Relaxed crystal structures

CuAl(PO4)F (P-1), relaxed in r2SCAN:
{"group": "P-1", "cell": {"a": 5.274, "b": 5.136, "c": 7.083, "alpha": 105.67, "beta": 110.8, "gamma": 98.28}, "sites": [["Cu", "2i", 0.5819, 0.3121, 0.084], ["Al", "1a", 0, 0, 0], ["Al", "1b", 0, 0, 0.5], ["P", "2i", 0.3245, 0.6561, 0.2856], ["O", "2i", 0.3638, 0.2201, 0.5769], ["O", "2i", 0.1242, 0.6884, 0.3946], ["O", "2i", 0.2883, 0.336, 0.1756], ["O", "2i", 0.2341, 0.7829, 0.0998], ["F", "2i", 0.8932, 0.0376, 0.227]]}

LiAl(PO4)F (P-1), relaxed in r2SCAN:
{"group": "P-1", "cell": {"a": 5.067, "b": 5.139, "c": 6.921, "alpha": 107.66, "beta": 107.46, "gamma": 98.43}, "sites": [["Li", "2i", 0.7266, 0.3761, 0.2413], ["Al", "1a", 0, 0, 0], ["Al", "1b", 0, 0, 0.5], ["P", "2i", 0.3249, 0.6466, 0.2492], ["O", "2i", 0.3617, 0.2363, 0.5974], ["O", "2i", 0.1188, 0.6806, 0.3747], ["O", "2i", 0.2994, 0.3306, 0.137], ["O", "2i", 0.2551, 0.7887, 0.0809], ["F", "2i", 0.9095, 0.0735, 0.2471]]}

CuMg(SO4)F (P-1), relaxed in r2SCAN:
{"group": "P-1", "cell": {"a": 5.458, "b": 5.367, "c": 7.333, "alpha": 107.11, "beta": 108.94, "gamma": 97.9}, "sites": [["Cu", "2i", 0.6111, 0.2365, 0.1897], ["Mg", "1a", 0, 0, 0], ["Mg", "1b", 0, 0, 0.5], ["S", "2i", 0.3308, 0.6585, 0.2675], ["O", "2i", 0.3891, 0.2323, 0.5884], ["O", "2i", 0.1419, 0.6744, 0.3721], ["O", "2i", 0.2982, 0.3637, 0.1502], ["O", "2i", 0.2668, 0.7937, 0.1147], ["F", "2i", 0.8987, 0.0692, 0.2398]]}

Cu2Mg2(SO4)3 (Pbcn), relaxed in r2SCAN:
{"group": "Pbcn", "cell": {"a": 12.222, "b": 8.606, "c": 8.873}, "sites": [["Cu", "8d", 0.1637, 0.2019, 0.2932], ["Mg", "8d", 0.3881, 0.2459, 0.4569], ["S", "4c", 0, 0.4562, 0.25], ["S", "8d", 0.3546, 0.3951, 0.1099], ["O", "8d", 0.1563, 0.0669, 0.1004], ["O", "8d", 0.0742, 0.3523, 0.1617], ["O", "8d", 0.2784, 0.325, -0.004], ["O", "8d", 0.4333, 0.0491, 0.352], ["O", "8d", 0.466, 0.3479, 0.076], ["O", "8d", 0.3207, 0.3441, 0.2618]]}

CuSO3F (C2/m), relaxed in r2SCAN:
{"group": "C2/m", "cell": {"a": 9.244, "b": 6.136, "c": 6.219, "beta": 100.65}, "sites": [["Cu", "4g", 0, 0.2878, 0], ["S", "4i", 0.296, 0, 0.2566], ["O", "4i", 0.1378, 0, 0.1919], ["O", "8j", 0.368, 0.2001, 0.2065], ["F", "4i", 0.3228, 0, 0.5128]]}

LiCuP2O6 (C2/c), relaxed in r2SCAN:
{"group": "C2/c", "cell": {"a": 9.977, "b": 9.577, "c": 4.904, "beta": 110.47}, "sites": [["Cu", "4e", 0, 0.2542, 0.25], ["Li", "4e", 0, 0.9183, 0.25], ["P", "8f", 0.2907, 0.0855, 0.2603], ["O", "8f", 0.1311, 0.0778, 0.1474], ["O", "8f", 0.3648, 0.2219, 0.3578], ["O", "8f", 0.3516, 0.0253, 0.0218]]}

NaCuP2O6 (C2/c), relaxed in r2SCAN:
{"group": "C2/c", "cell": {"a": 10.142, "b": 10.098, "c": 4.89, "beta": 106.52}, "sites": [["Cu", "4e", 0, 0.2701, 0.25], ["Na", "4e", 0, 0.8943, 0.25], ["P", "8f", 0.2957, 0.083, 0.2856], ["O", "8f", 0.1429, 0.0845, 0.1972], ["O", "8f", 0.3743, 0.2087, 0.3788], ["O", "8f", 0.3517, 0.0262, 0.0324]]}

LiCu4Mg5(SO4)5F5 (P-1), relaxed in r2SCAN:
{"group": "P-1", "cell": {"a": 10.312, "b": 10.426, "c": 10.847, "alpha": 64.22, "beta": 106.23, "gamma": 76.99}, "sites": [["Li", "2i", 0.0786, 0.3371, 0.9677], ["Cu", "2i", 0.4831, 0.4568, 0.2169], ["Cu", "2i", 0.8813, 0.6586, 0.4204], ["Cu", "2i", 0.2833, 0.861, 0.6139], ["Cu", "2i", 0.6773, 0.0735, 0.8069], ["Mg", "1a", 0, 0, 0], ["Mg", "2i", 0.393, 0.1974, 0.1988], ["Mg", "2i", 0.8025, 0.3971, 0.405], ["Mg", "2i", 0.699, 0.101, 0.1001], ["Mg", "2i", 0.1018, 0.2948, 0.2982], ["Mg", "1h", 0.5, 0.5, 0.5], ["S", "2i", 0.8482, 0.3768, 0.7325], ["S", "2i", 0.2418, 0.5789, 0.9243], ["S", "2i", 0.6481, 0.7786, 0.1239], ["S", "2i", 0.0403, 0.9839, 0.3212], ["S", "2i", 0.4379, 0.1846, 0.5212], ["O", "2i", 0.7603, 0.2901, 0.0577], ["O", "2i", 0.1414, 0.4962, 0.2426], ["O", "2i", 0.5619, 0.685, 0.4599], ["O", "2i", 0.9607, 0.8871, 0.6569], ["O", "2i", 0.3559, 0.0888, 0.86], ["O", "2i", 0.7015, 0.3721, 0.7038], ["O", "2i", 0.1003, 0.5601, 0.9006], ["O", "2i", 0.5056, 0.7651, 0.0898], ["O", "2i", 0.8986, 0.9681, 0.2946], ["O", "2i", 0.2964, 0.1687, 0.4966], ["O", "2i", 0.965, 0.2327, 0.874], ["O", "2i", 0.3596, 0.4331, 0.0694], ["O", "2i", 0.7603, 0.6336, 0.2736], ["O", "2i", 0.1579, 0.8373, 0.4675], ["O", "2i", 0.5573, 0.0396, 0.6664], ["O", "2i", 0.8812, 0.3962, 0.6019], ["O", "2i", 0.2794, 0.5931, 0.7984], ["O", "2i", 0.7004, 0.7848, 0.0074], ["O", "2i", 0.0819, 0.9985, 0.1976], ["O", "2i", 0.4757, 0.1984, 0.3951], ["F", "2i", 0.1913, 0.2569, 0.1747], ["F", "2i", 0.6021, 0.4547, 0.3879], ["F", "2i", 0.0014, 0.6581, 0.5884], ["F", "2i", 0.4045, 0.8583, 0.7846], ["F", "2i", 0.7976, 0.0628, 0.9817]]}
